Relaxed point defects in Se3Ca4Sb2Cl2 (R-3m)

Each is one defect in a periodic cell, named by the atoms that it adds and removes. Nearby atoms may have rearranged, and its site needn't be the most stable one. Unless it was free, the lattice is the bulk crystal's, which may come from another functional.

One Ca vacancy (Ca27Cl14Sb14Se21, charge -2), relaxed in r2SCAN+rVV10:
76
Lattice="-8.2876 -7.1773 0 2.0719 -10.766 0 -4.1438 -2.3924 21.0449" pbc="T T T"
Ca -6.213 -15.595 1.823
Ca -4.143 -11.964 1.753
Ca 0.037 -11.942 1.821
Ca -6.251 -8.356 1.821
Ca -2.074 -8.37 1.765
Ca -4.139 -4.788 1.764
Ca -0.001 -4.787 1.768
Se -6.202 -13.156 3.422
Se -2.078 -13.152 3.422
Se -8.287 -9.619 3.404
Se -4.145 -9.584 3.423
Se -0.045 -9.545 3.399
Se -6.169 -5.959 3.401
Se -2.07 -5.982 3.445
Ca -4.178 -14.418 5.187
Ca -2 -10.769 5.189
Ca -6.249 -10.706 5.188
Ca -4.216 -7.188 5.174
Ca 0.048 -7.239 5.175
Ca -2.041 -3.525 5.173
Cl -8.303 -11.979 6.53
Cl -4.142 -11.967 6.48
Cl -2.073 -8.354 6.526
Cl -4.122 -4.796 6.529
Cl -6.212 -15.278 6.691
Cl -0.245 -12.111 6.691
Cl -5.959 -8.523 6.699
Sb -8.303 -16.766 9.621
Sb -8.281 -9.584 9.62
Sb -6.215 -5.982 9.622
Sb -2.111 -13.182 9.685
Sb -6.205 -13.139 9.675
Sb -4.114 -9.61 9.692
Sb -2.075 -5.993 9.656
Sb -8.283 -14.349 11.249
Sb -8.292 -7.159 11.21
Sb -2.065 -3.562 11.248
Sb -4.165 -14.363 11.295
Sb -2.039 -10.765 11.294
Sb -6.224 -10.723 11.29
Sb -4.155 -7.162 11.258
Cl -6.219 -15.552 14.512
Cl -8.289 -11.961 14.509
Cl -4.145 -11.96 14.508
Cl -10.356 -8.371 14.512
Cl -6.22 -8.366 14.512
Cl -2.074 -8.369 14.509
Cl -4.145 -4.781 14.51
Ca -8.29 -16.746 15.883
Ca -10.361 -13.156 15.882
Ca -6.217 -13.16 15.88
Ca -2.072 -13.157 15.881
Ca -8.288 -9.57 15.883
Ca -4.146 -9.568 15.88
Ca -6.217 -5.978 15.884
Se -8.289 -14.354 17.592
Se -4.144 -14.354 17.596
Se -10.36 -10.765 17.597
Se -6.216 -10.766 17.593
Se -2.075 -10.766 17.596
Se -8.289 -7.177 17.595
Se -4.145 -7.177 17.594
Ca -6.218 -15.552 19.363
Ca -10.359 -15.549 19.362
Ca -8.285 -11.965 19.362
Ca -4.147 -11.963 19.363
Ca -10.36 -8.371 19.362
Ca -6.216 -8.375 19.363
Ca -4.143 -4.787 19.362
Se -8.295 -16.747 21.029
Se -10.356 -13.153 21.029
Se -6.212 -13.166 21.03
Se -8.294 -9.575 21.025
Se -4.136 -9.571 21.028
Se -6.216 -5.975 21.026
Se -4.143 -2.393 21.028

One Sb vacancy (Ca28Cl14Sb13Se21, charge -1), loosely relaxed in r2SCAN+rVV10:
76
Lattice="-8.2876 -7.1773 0 2.0719 -10.766 0 -4.1438 -2.3924 21.0449" pbc="T T T"
Ca -6.215 -15.553 1.721
Ca -4.142 -11.962 1.718
Ca 0.005 -11.963 1.724
Ca -6.216 -8.377 1.723
Ca -2.07 -8.376 1.721
Ca -4.144 -4.786 1.718
Ca 0 -4.781 1.721
Se -6.218 -13.155 3.417
Se -2.069 -13.157 3.423
Se -8.288 -9.569 3.436
Se -4.141 -9.575 3.426
Se 0.006 -9.574 3.43
Se -6.214 -5.984 3.423
Se -2.071 -5.979 3.42
Ca -4.15 -14.345 5.159
Ca -6.218 -10.777 5.192
Ca -2.064 -10.766 5.187
Ca -8.275 -7.177 5.205
Ca -4.128 -7.177 5.172
Ca -0.001 -7.181 5.172
Ca -2.083 -3.593 5.193
Cl -6.209 -15.529 6.486
Cl -8.302 -11.978 6.486
Cl -4.134 -11.967 6.5
Cl 0.006 -11.968 6.507
Cl -6.176 -8.382 6.488
Cl -2.062 -8.374 6.509
Cl -4.184 -4.785 6.494
Sb -6.228 -13.112 9.682
Sb -2.302 -5.838 9.691
Sb -2.034 -13.13 9.777
Sb -8.04 -9.478 9.784
Sb -6.901 -6.435 9.808
Sb -7.944 -16.767 9.878
Sb -3.941 -9.575 9.856
Sb -4.257 -14.514 11.149
Sb -8.42 -14.255 11.179
Sb -4.411 -7.117 11.308
Sb -1.965 -3.444 11.329
Sb -6.079 -10.785 11.373
Sb -1.818 -10.756 11.448
Cl -6.229 -15.566 14.502
Cl -8.284 -11.96 14.538
Cl -4.126 -11.969 14.538
Cl -6.24 -8.366 14.53
Cl -2.076 -8.359 14.532
Cl -4.138 -4.772 14.532
Cl -10.323 -8.368 14.553
Ca -6.21 -13.17 15.835
Ca -4.152 -9.566 15.839
Ca -6.218 -5.972 15.841
Ca -8.291 -16.738 15.857
Ca -10.361 -13.151 15.853
Ca -2.056 -13.155 15.853
Ca -8.279 -9.578 15.874
Se -8.285 -14.351 17.605
Se -4.142 -14.354 17.601
Se -10.358 -10.767 17.613
Se -6.209 -10.772 17.605
Se -2.074 -10.763 17.603
Se -8.286 -7.173 17.609
Se -4.147 -7.176 17.601
Ca -10.36 -15.55 19.31
Ca -6.214 -15.55 19.312
Ca -8.285 -11.964 19.314
Ca -4.141 -11.963 19.312
Ca -10.359 -8.371 19.313
Ca -6.214 -8.373 19.312
Ca -4.145 -4.786 19.312
Se -8.287 -16.747 21.037
Se -10.359 -13.159 21.036
Se -6.212 -13.159 21.038
Se -8.286 -9.572 21.037
Se -4.143 -9.569 21.039
Se -6.214 -5.98 21.039
Se -4.143 -2.393 21.038

One Cl vacancy (Ca28Cl13Sb14Se21, charge -1), loosely relaxed in r2SCAN+rVV10:
76
Lattice="-8.2876 -7.1773 0 2.0719 -10.766 0 -4.1438 -2.3924 21.0449" pbc="T T T"
Se -4.137 -14.354 0.03
Se -6.215 -10.767 0.027
Se -2.067 -10.768 0.025
Se -8.285 -7.18 0.021
Se -4.145 -7.175 0.03
Se 0.001 -7.182 0.024
Se -2.067 -3.596 0.031
Ca -6.204 -15.552 1.754
Ca -4.136 -11.96 1.759
Ca 0.005 -11.97 1.752
Ca -6.219 -8.374 1.759
Ca -2.078 -8.371 1.751
Ca -4.142 -4.787 1.779
Ca 0.008 -4.796 1.76
Se 0.002 -9.574 3.445
Se -6.181 -13.173 3.461
Se -2.067 -13.142 3.457
Se -8.305 -9.593 3.464
Se -4.15 -9.541 3.466
Se -6.221 -5.992 3.457
Se -2.053 -5.994 3.462
Ca -4.087 -14.385 5.243
Ca -6.21 -10.771 5.178
Ca -2.069 -10.764 5.177
Ca -8.289 -7.185 5.166
Ca 0.013 -7.181 5.167
Ca -4.141 -7.123 5.249
Ca -2.118 -3.624 5.241
Cl -6.226 -15.565 6.514
Cl -8.269 -11.98 6.516
Cl -4.132 -11.956 6.529
Cl 0.004 -11.958 6.527
Cl -6.24 -8.387 6.527
Cl -2.054 -8.378 6.527
Sb -6.23 -5.955 9.528
Sb -8.302 -16.763 9.588
Sb -2.066 -13.233 9.591
Sb -4.186 -9.596 9.621
Sb -2.082 -5.967 9.573
Sb -6.228 -13.16 9.671
Sb -8.278 -9.62 9.664
Sb -8.298 -14.409 11.231
Sb -4.134 -14.382 11.218
Sb -2.083 -10.735 11.189
Sb -8.301 -7.141 11.207
Sb -4.175 -7.129 11.154
Sb -2.09 -3.612 11.249
Sb -6.202 -10.756 11.296
Cl -6.214 -15.545 14.545
Cl -8.286 -11.968 14.537
Cl -4.138 -11.968 14.536
Cl -10.363 -8.375 14.539
Cl -6.216 -8.368 14.536
Cl -2.075 -8.372 14.54
Cl -4.141 -4.786 14.544
Ca -8.287 -16.746 15.888
Ca -10.358 -13.162 15.896
Ca -6.212 -13.159 15.897
Ca -2.07 -13.161 15.897
Ca -8.286 -9.572 15.888
Ca -4.143 -9.571 15.89
Ca -6.215 -5.981 15.893
Se -8.284 -14.358 17.636
Se -4.144 -14.357 17.634
Se -10.356 -10.768 17.632
Se -6.215 -10.766 17.628
Se -2.071 -10.767 17.63
Se -8.288 -7.182 17.628
Se -4.146 -7.181 17.632
Ca -10.357 -15.553 19.36
Ca -6.211 -15.557 19.36
Ca -8.285 -11.962 19.363
Ca -4.14 -11.965 19.361
Ca -10.357 -8.373 19.359
Ca -6.214 -8.374 19.36
Ca -4.141 -4.787 19.362

One interstitial Ca atom (Ca29Cl14Sb14Se21, charge +2), loosely relaxed in r2SCAN+rVV10:
78
Lattice="-8.2876 -7.1773 0 2.0719 -10.766 0 -4.1438 -2.3924 21.0449" pbc="T T T"
Ca -6.215 -15.486 1.563
Ca -4.145 -11.919 1.619
Ca -0.023 -11.929 1.562
Ca -6.195 -8.342 1.561
Ca -2.101 -8.318 1.574
Ca 0.005 -4.774 1.573
Ca -4.12 -4.718 1.574
Se -8.286 -9.59 3.296
Se -0.055 -9.494 3.301
Se -6.162 -5.904 3.3
Se -6.212 -13.152 3.391
Se -2.047 -13.099 3.39
Se -4.172 -9.513 3.386
Se -2.07 -5.94 3.355
Ca -8.287 -7.133 4.657
Ca -4.101 -14.303 5.068
Ca -6.229 -10.771 5.062
Ca -2.108 -10.691 5.062
Ca -4.118 -7.11 5.063
Ca -0.035 -7.134 5.07
Ca -2.058 -3.582 5.064
Cl -6.212 -15.71 6.447
Cl 0.16 -11.824 6.432
Cl -6.379 -8.25 6.433
Cl -8.287 -11.928 6.498
Cl -4.147 -11.923 6.488
Cl -2.072 -8.335 6.498
Cl -4.14 -4.75 6.496
Ca -8.284 -7.158 8.149
Sb -2.061 -13.188 9.731
Sb -6.213 -13.211 9.762
Sb -4.144 -9.598 9.764
Sb -2.054 -6.037 9.794
Sb -8.302 -9.672 10.027
Sb -8.321 -16.739 10.094
Sb -6.135 -6.013 10.077
Sb -4.118 -14.249 11.45
Sb -8.255 -14.233 11.51
Sb -6.124 -10.831 11.458
Sb -2.173 -10.849 11.465
Sb -4.016 -7.268 11.505
Sb -2.183 -3.649 11.468
Sb -8.27 -7.216 11.662
Cl -6.209 -15.511 14.412
Cl -8.293 -11.904 14.416
Cl -4.155 -11.924 14.438
Cl -6.199 -8.351 14.43
Cl -2.054 -8.354 14.421
Cl -10.378 -8.345 14.421
Cl -4.157 -4.759 14.417
Ca -8.283 -16.715 15.804
Ca -10.361 -13.122 15.792
Ca -6.226 -13.117 15.802
Ca -2.083 -13.129 15.806
Ca -8.291 -9.529 15.805
Ca -4.134 -9.537 15.813
Ca -6.218 -5.947 15.804
Se -8.292 -14.316 17.498
Se -4.15 -14.319 17.506
Se -10.363 -10.727 17.503
Se -6.219 -10.726 17.505
Se -2.069 -10.731 17.509
Se -8.289 -7.138 17.503
Se -4.14 -7.137 17.501
Ca -10.358 -15.511 19.213
Ca -6.221 -15.507 19.214
Ca -8.292 -11.922 19.211
Ca -4.149 -11.926 19.215
Ca -10.362 -8.329 19.216
Ca -6.215 -8.333 19.207
Ca -4.139 -4.743 19.214
Se -8.283 -16.693 20.945
Se -10.354 -13.129 20.945
Se -6.231 -13.115 20.945
Se -2.072 -13.116 20.949
Se -8.29 -9.518 20.93
Se -4.15 -9.535 20.929
Se -6.208 -5.941 20.929

One interstitial Ca atom (Ca29Cl14Sb14Se21, charge +1, atomic moments summing to 0.4 μB), loosely relaxed in r2SCAN+rVV10:
78
Lattice="-8.2876 -7.1773 0 2.0719 -10.766 0 -4.1438 -2.3924 21.0449" pbc="T T T"
Ca -6.214 -15.492 1.572
Ca -4.142 -11.92 1.635
Ca -0.017 -11.931 1.572
Ca -6.197 -8.344 1.575
Ca -2.101 -8.32 1.591
Ca 0.006 -4.776 1.591
Ca -4.118 -4.724 1.59
Se -8.287 -9.588 3.297
Se -0.05 -9.499 3.299
Se -6.161 -5.911 3.301
Se -6.214 -13.151 3.387
Se -2.045 -13.102 3.384
Se -4.168 -9.516 3.387
Se -2.071 -5.938 3.357
Ca -8.285 -7.136 4.681
Ca -4.105 -14.308 5.076
Ca -6.23 -10.759 5.075
Ca -2.09 -10.701 5.08
Ca -4.119 -7.119 5.08
Ca -0.029 -7.13 5.079
Ca -2.065 -3.569 5.079
Cl -6.207 -15.719 6.429
Cl 0.189 -11.81 6.414
Cl -6.389 -8.239 6.411
Cl -8.297 -11.915 6.466
Cl -4.146 -11.923 6.455
Cl -2.061 -8.339 6.468
Cl -4.147 -4.754 6.466
Ca -8.255 -7.14 8.205
Sb -6.28 -13.194 9.564
Sb -2.039 -13.172 9.612
Sb -4.136 -9.575 9.715
Sb -2.093 -6.054 9.767
Sb -8.338 -9.592 10.074
Sb -8.292 -16.791 10.175
Sb -6.131 -6.044 10.191
Sb -4.18 -14.062 11.29
Sb -6.079 -10.934 11.32
Sb -8.231 -14.194 11.392
Sb -2.261 -10.948 11.384
Sb -2.241 -3.641 11.375
Sb -3.993 -7.337 11.494
Sb -8.264 -7.226 11.739
Cl -6.206 -15.494 14.443
Cl -8.297 -11.897 14.447
Cl -4.17 -4.755 14.434
Cl -4.147 -11.917 14.533
Cl -6.183 -8.363 14.462
Cl -2.029 -8.354 14.456
Cl -10.386 -8.347 14.464
Ca -8.269 -16.715 15.806
Ca -10.363 -13.118 15.782
Ca -6.23 -13.111 15.804
Ca -2.081 -13.137 15.815
Ca -8.288 -9.527 15.803
Ca -4.118 -9.53 15.825
Ca -6.219 -5.949 15.797
Se -8.291 -14.315 17.519
Se -4.151 -14.325 17.532
Se -10.36 -10.73 17.525
Se -6.218 -10.724 17.53
Se -2.059 -10.731 17.539
Se -8.284 -7.139 17.524
Se -4.138 -7.133 17.523
Ca -10.354 -15.51 19.219
Ca -6.219 -15.51 19.22
Ca -8.29 -11.924 19.218
Ca -4.147 -11.927 19.222
Ca -10.357 -8.332 19.225
Ca -6.214 -8.333 19.211
Ca -4.138 -4.747 19.223
Se -8.287 -9.521 20.946
Se -4.15 -9.533 20.944
Se -6.207 -5.946 20.945
Se -8.279 -16.693 20.962
Se -10.35 -13.131 20.962
Se -6.231 -13.118 20.96
Se -2.07 -13.12 20.959

One interstitial Sb atom (Ca28Cl14Sb15Se21, charge +1), loosely relaxed in r2SCAN+rVV10:
78
Lattice="-8.2876 -7.1773 0 2.0719 -10.766 0 -4.1438 -2.3924 21.0449" pbc="T T T"
Se -6.217 -17.92 0.016
Se -4.148 -14.333 0.015
Se -6.215 -10.742 0.016
Se -2.076 -10.742 0.019
Se -4.144 -7.153 0.015
Se -0.001 -7.153 0.019
Se -2.07 -3.565 0.017
Ca -6.224 -15.527 1.725
Ca -4.152 -11.942 1.721
Ca -0.002 -11.939 1.722
Ca -2.075 -8.352 1.722
Ca -6.219 -8.347 1.718
Ca -4.148 -4.761 1.719
Ca 0.003 -4.763 1.724
Se -2.082 -13.138 3.436
Se -0.009 -9.555 3.445
Se -8.28 -9.541 3.44
Se -4.157 -9.55 3.43
Se -2.072 -5.959 3.428
Se -6.232 -5.948 3.444
Se -6.217 -13.144 3.454
Ca -2.104 -10.757 5.133
Ca -6.212 -10.75 5.143
Ca -8.299 -7.152 5.148
Ca -0.016 -7.173 5.142
Ca -4.169 -7.14 5.116
Ca -2.055 -3.559 5.111
Ca -4.137 -14.331 5.168
Cl -6.225 -15.529 6.549
Cl -8.288 -11.964 6.506
Cl -0.031 -11.944 6.505
Cl -6.225 -8.356 6.516
Cl -2.146 -8.359 6.455
Cl -4.076 -4.747 6.489
Cl -4.166 -11.944 6.56
Sb -8.419 -7.172 9.392
Sb -0.509 -8.998 9.534
Sb -5.81 -5.808 9.465
Sb -2.062 -13.009 9.582
Sb -8.27 -10.266 9.583
Sb -4.352 -9.558 9.687
Sb -1.738 -6.317 9.886
Sb -6.08 -13.346 9.96
Sb -2.19 -10.639 11.21
Sb -3.871 -14.428 11.373
Sb -4.161 -7.207 11.353
Sb -2.207 -3.24 11.442
Sb -6.178 -10.876 11.476
Sb -8.053 -14.463 11.717
Sb -8.525 -8.401 11.898
Cl -6.158 -15.574 14.547
Cl -4.13 -11.953 14.506
Cl -8.299 -11.906 14.509
Cl -2.069 -8.353 14.528
Cl -6.165 -8.341 14.603
Cl -4.127 -4.761 14.555
Cl -10.418 -8.315 14.66
Ca -10.357 -13.135 15.911
Ca -6.212 -13.135 15.895
Ca -4.116 -9.564 15.928
Ca -8.286 -16.691 15.957
Ca -2.102 -13.152 15.96
Ca -8.28 -9.537 15.955
Ca -6.179 -5.963 15.959
Se -8.281 -14.315 17.622
Se -4.158 -14.328 17.641
Se -6.209 -10.751 17.622
Se -10.357 -10.749 17.634
Se -2.073 -10.742 17.646
Se -4.122 -7.162 17.642
Se -8.28 -7.146 17.645
Ca -10.356 -15.527 19.36
Ca -6.218 -15.526 19.363
Ca -8.286 -11.936 19.356
Ca -4.147 -11.936 19.364
Ca -10.359 -8.352 19.355
Ca -6.21 -8.352 19.356
Ca -4.141 -4.764 19.358

One interstitial Sb atom (Ca28Cl14Sb15Se21, charge +3), relaxed in r2SCAN+rVV10:
78
Lattice="-8.2876 -7.1773 0 2.0719 -10.766 0 -4.1438 -2.3924 21.0449" pbc="T T T"
Ca -6.23 -15.53 1.624
Ca -4.146 -11.949 1.624
Ca -0.006 -11.945 1.638
Ca -6.226 -8.358 1.626
Ca -2.071 -8.357 1.626
Ca -4.148 -4.761 1.626
Ca 0.001 -4.76 1.624
Se -2.075 -13.154 3.399
Se -6.22 -13.141 3.39
Se -4.148 -9.576 3.376
Se -8.281 -9.546 3.4
Se -0.015 -9.549 3.402
Se -2.053 -5.954 3.377
Se -6.24 -5.948 3.375
Ca -4.149 -7.159 4.916
Ca -4.169 -14.324 5.077
Ca -6.22 -10.772 5.081
Ca -2.084 -10.785 5.074
Ca 0.02 -7.152 5.079
Ca -8.313 -7.14 5.074
Ca -2.043 -3.558 5.071
Cl -0.002 -11.945 6.542
Cl -2.086 -8.357 6.51
Cl -6.204 -8.345 6.502
Cl -4.141 -4.769 6.512
Cl -6.202 -15.539 6.556
Cl -8.302 -11.958 6.56
Cl -4.153 -11.935 6.559
Sb -4.11 -7.144 8.488
Sb -8.309 -9.565 9.6
Sb -8.201 -16.716 9.676
Sb -6.2 -13.131 9.651
Sb -2.078 -13.035 9.673
Sb -4.154 -9.462 10.274
Sb -6.106 -5.981 10.299
Sb -2.126 -6.028 10.301
Sb -8.066 -14.411 11.437
Sb -4.102 -14.071 11.418
Sb -6.42 -10.809 11.398
Sb -1.869 -10.715 11.434
Sb -8.396 -7.297 11.411
Sb -2.081 -3.337 11.369
Sb -4.112 -7.145 12.071
Cl -6.199 -15.533 14.345
Cl -8.313 -11.935 14.35
Cl -4.152 -11.902 14.345
Cl -6.247 -8.359 14.369
Cl -2.032 -8.36 14.38
Cl -10.373 -8.34 14.362
Cl -4.144 -4.719 14.356
Ca -8.267 -16.723 15.836
Ca -10.354 -13.125 15.838
Ca -6.223 -13.128 15.801
Ca -2.087 -13.111 15.827
Ca -8.305 -9.558 15.828
Ca -4.149 -9.545 15.838
Ca -6.225 -5.949 15.834
Se -8.283 -14.324 17.502
Se -4.156 -14.323 17.496
Se -10.371 -10.735 17.509
Se -6.224 -10.747 17.5
Se -2.074 -10.737 17.509
Se -8.289 -7.158 17.51
Se -4.148 -7.148 17.495
Ca -10.359 -15.525 19.257
Ca -6.22 -15.525 19.26
Ca -8.289 -11.939 19.262
Ca -4.152 -11.941 19.26
Ca -10.366 -8.35 19.27
Ca -6.221 -8.356 19.259
Ca -4.155 -4.758 19.257
Se -8.292 -16.725 20.969
Se -10.365 -13.136 20.964
Se -6.218 -13.14 20.972
Se -2.083 -13.139 20.971
Se -8.292 -9.55 20.973
Se -4.148 -9.546 20.964
Se -6.221 -5.961 20.967

One interstitial Sb atom (Ca28Cl14Sb15Se21, charge -1), loosely relaxed in r2SCAN+rVV10:
78
Lattice="-8.2876 -7.1773 0 2.0719 -10.766 0 -4.1438 -2.3924 21.0449" pbc="T T T"
Se -4.155 -14.412 0.016
Se -6.242 -10.826 0.031
Se -2.088 -10.838 0.031
Se -4.151 -7.23 0.022
Se -0.014 -7.236 0.016
Se -2.089 -3.647 0.022
Se -0.012 -0.066 0.024
Ca -6.231 -15.599 1.728
Ca -4.165 -12.027 1.732
Ca -0.019 -12.011 1.735
Ca -6.233 -8.419 1.726
Ca -2.079 -8.421 1.727
Ca -4.154 -4.835 1.731
Ca -0.013 -4.844 1.738
Se -6.228 -13.217 3.44
Se -2.091 -13.215 3.436
Se -8.31 -9.607 3.41
Se -4.158 -9.613 3.399
Se -0.019 -9.602 3.427
Se -6.226 -6.011 3.421
Se -2.077 -6.023 3.438
Ca -6.227 -10.782 5.127
Ca -2.114 -10.812 5.139
Ca -8.307 -7.199 5.139
Ca -4.153 -7.21 5.141
Ca -4.149 -14.4 5.199
Ca -0.008 -7.216 5.219
Ca -2.08 -3.614 5.167
Cl -8.27 -11.95 6.442
Cl -0.027 -11.956 6.441
Cl -6.233 -8.378 6.411
Cl -2.121 -8.444 6.441
Cl -6.211 -15.604 6.497
Cl -4.199 -11.983 6.463
Cl -4.123 -4.841 6.513
Sb -8.355 -9.311 9.335
Sb -2.065 -12.873 9.406
Sb -4.35 -9.309 9.467
Sb -1.584 -6.019 9.47
Sb -8.469 -16.17 9.672
Sb -6.034 -5.743 9.738
Sb -6.127 -12.881 9.866
Sb -2.052 -3.428 10.868
Sb -2.275 -10.489 11.016
Sb -3.783 -6.937 11.002
Sb -3.922 -14.034 11.233
Sb -6.384 -10.038 11.285
Sb -9.424 -7.544 11.284
Sb -8.105 -14.021 11.524
Sb -6.79 -6.951 12.132
Cl -4.086 -4.827 14.519
Cl -6.359 -15.51 14.604
Cl -8.315 -11.975 14.609
Cl -4.161 -12.019 14.578
Cl -2.094 -8.471 14.572
Cl -10.382 -8.456 14.66
Cl -6.197 -8.682 14.803
Ca -6.254 -6.074 15.659
Ca -8.319 -16.809 15.94
Ca -2.106 -13.251 15.905
Ca -10.373 -13.242 15.891
Ca -6.242 -13.177 15.936
Ca -8.346 -9.669 16.02
Ca -4.089 -9.693 16
Se -4.165 -14.452 17.606
Se -8.288 -7.224 17.634
Se -4.166 -7.232 17.621
Se -8.319 -14.411 17.667
Se -10.397 -10.855 17.683
Se -6.225 -10.86 17.725
Se -2.069 -10.859 17.689
Ca -6.226 -15.616 19.332
Ca -6.222 -8.423 19.335
Ca -4.178 -4.863 19.338
Ca -10.385 -15.604 19.355
Ca -4.154 -12.06 19.368
Ca -8.312 -12.037 19.38
Ca -10.357 -8.44 19.362

One interstitial Sb atom (Ca28Cl14Sb15Se21, charge +2, atomic moments summing to 0.5 μB), loosely relaxed in r2SCAN+rVV10:
78
Lattice="-8.2876 -7.1773 0 2.0719 -10.766 0 -4.1438 -2.3924 21.0449" pbc="T T T"
Ca -6.224 -15.531 1.637
Ca -4.145 -11.939 1.64
Ca -0.006 -11.938 1.647
Ca -6.219 -8.351 1.642
Ca -2.079 -8.349 1.644
Ca -4.148 -4.763 1.641
Ca -0.007 -4.759 1.64
Se -6.223 -13.138 3.367
Se -2.075 -13.146 3.384
Se -4.154 -9.554 3.389
Se -8.289 -9.541 3.379
Se -0.019 -9.541 3.381
Se -6.223 -5.95 3.386
Se -2.07 -5.957 3.392
Ca -4.148 -7.155 5.033
Ca -4.17 -14.302 5.065
Ca -6.242 -10.78 5.061
Ca -2.082 -10.774 5.061
Ca 0.028 -7.153 5.072
Ca -8.324 -7.131 5.051
Ca -2.049 -3.551 5.064
Cl -6.283 -8.382 6.432
Cl -6.19 -15.532 6.51
Cl -8.313 -11.963 6.518
Cl -4.166 -11.911 6.509
Cl -0.004 -11.936 6.506
Cl -2.031 -8.385 6.468
Cl -4.152 -4.705 6.468
Sb -4.19 -7.162 8.574
Sb -2.12 -13.088 9.427
Sb -8.254 -9.573 9.444
Sb -8.189 -16.689 9.489
Sb -6.194 -13.132 9.616
Sb -2.137 -6.031 10.343
Sb -4.136 -9.387 10.403
Sb -6.082 -6.019 10.447
Sb -1.749 -10.844 11.21
Sb -2.099 -3.179 11.188
Sb -4.047 -14.027 11.324
Sb -6.453 -10.787 11.317
Sb -8.567 -7.381 11.288
Sb -8.044 -14.509 11.353
Sb -4.075 -7.113 12.214
Cl -6.179 -15.548 14.405
Cl -8.323 -11.955 14.392
Cl -4.152 -11.891 14.4
Cl -6.271 -8.368 14.434
Cl -2 -8.399 14.449
Cl -4.14 -4.68 14.443
Cl -10.365 -8.348 14.495
Ca -6.22 -13.133 15.804
Ca -8.237 -16.737 15.876
Ca -10.353 -13.136 15.855
Ca -2.093 -13.082 15.869
Ca -8.316 -9.581 15.86
Ca -4.148 -9.547 15.857
Ca -6.217 -5.952 15.86
Se -8.279 -14.327 17.529
Se -4.155 -14.323 17.527
Se -10.38 -10.751 17.542
Se -6.22 -10.75 17.525
Se -8.27 -7.169 17.549
Se -4.145 -7.152 17.523
Se -2.073 -10.721 17.55
Ca -10.36 -15.519 19.272
Ca -6.215 -15.527 19.274
Ca -8.29 -11.94 19.272
Ca -4.149 -11.938 19.273
Ca -10.363 -8.353 19.277
Ca -6.213 -8.355 19.275
Ca -4.155 -4.762 19.272
Se -8.292 -16.723 20.98
Se -10.364 -13.135 20.98
Se -6.218 -13.135 20.984
Se -2.079 -13.138 20.982
Se -8.29 -9.548 20.982
Se -4.148 -9.545 20.98
Se -6.219 -5.957 20.983

One interstitial Se atom (Ca28Cl14Sb14Se22, charge +2), loosely relaxed in r2SCAN+rVV10:
78
Lattice="-8.2876 -7.1773 0 2.0719 -10.766 0 -4.1438 -2.3924 21.0449" pbc="T T T"
Se -4.146 -14.356 0.002
Se -6.22 -10.764 -0.001
Se -2.073 -10.771 0.006
Se 2.065 -10.768 0.004
Se -4.144 -7.185 0.007
Se -0.003 -7.179 0
Se -2.075 -3.587 0
Ca -6.235 -15.546 1.706
Ca -4.161 -11.961 1.703
Ca -0.009 -11.963 1.716
Ca -6.234 -8.374 1.709
Ca -2.081 -8.378 1.713
Ca -4.158 -4.783 1.705
Ca -0.01 -4.778 1.704
Se -2.099 -13.154 3.447
Se -6.258 -5.967 3.443
Se -2.084 -5.974 3.442
Se -6.245 -13.141 3.458
Se -8.304 -9.565 3.472
Se -4.178 -9.572 3.45
Se -0.019 -9.572 3.463
Ca -4.197 -14.324 5.135
Ca -2.122 -10.775 5.13
Ca -4.196 -7.15 5.096
Ca -0.019 -7.174 5.134
Ca -2.096 -3.591 5.13
Ca -6.247 -10.751 5.172
Ca -8.311 -7.163 5.16
Cl -2.149 -8.341 6.501
Cl -4.216 -4.748 6.496
Cl -6.246 -15.533 6.6
Cl -8.33 -11.986 6.615
Cl -0.054 -11.968 6.577
Cl -4.197 -11.945 6.608
Cl -6.216 -8.339 6.585
Sb -0.462 -9.428 9.217
Sb -8.237 -9.509 9.392
Sb -2.497 -5.686 9.356
Sb -2.166 -13.065 9.665
Sb -3.967 -9.433 9.837
Sb -5.892 -5.93 9.953
Sb -6.121 -13.3 10.145
Se -6.48 -16.136 10.474
Sb -9.002 -14.337 11.001
Sb -2.063 -3.463 11.14
Sb -1.916 -10.724 11.348
Sb -6.286 -10.558 11.262
Sb -7.617 -7.745 11.562
Sb -3.631 -7.179 11.648
Sb -3.873 -14.284 11.677
Cl -6.181 -15.577 14.431
Cl -8.275 -11.979 14.424
Cl -4.123 -11.921 14.448
Cl -10.315 -8.392 14.456
Cl -2.036 -8.412 14.546
Cl -4.094 -4.797 14.496
Cl -6.114 -8.372 14.575
Ca -8.241 -16.772 15.9
Ca -10.322 -13.17 15.916
Ca -6.202 -13.166 15.864
Ca -2.047 -13.152 15.889
Ca -8.261 -9.594 15.893
Ca -6.189 -5.972 15.928
Ca -4.1 -9.585 15.967
Se -8.258 -14.364 17.586
Se -4.134 -14.343 17.58
Se -10.34 -10.768 17.588
Se -6.208 -10.789 17.594
Se -2.039 -10.785 17.609
Se -8.268 -7.19 17.595
Se -4.119 -7.173 17.621
Ca -10.344 -15.552 19.338
Ca -6.209 -15.553 19.333
Ca -8.28 -11.972 19.336
Ca -4.142 -11.969 19.338
Ca -10.346 -8.383 19.343
Ca -6.21 -8.382 19.336
Ca -4.139 -4.779 19.332
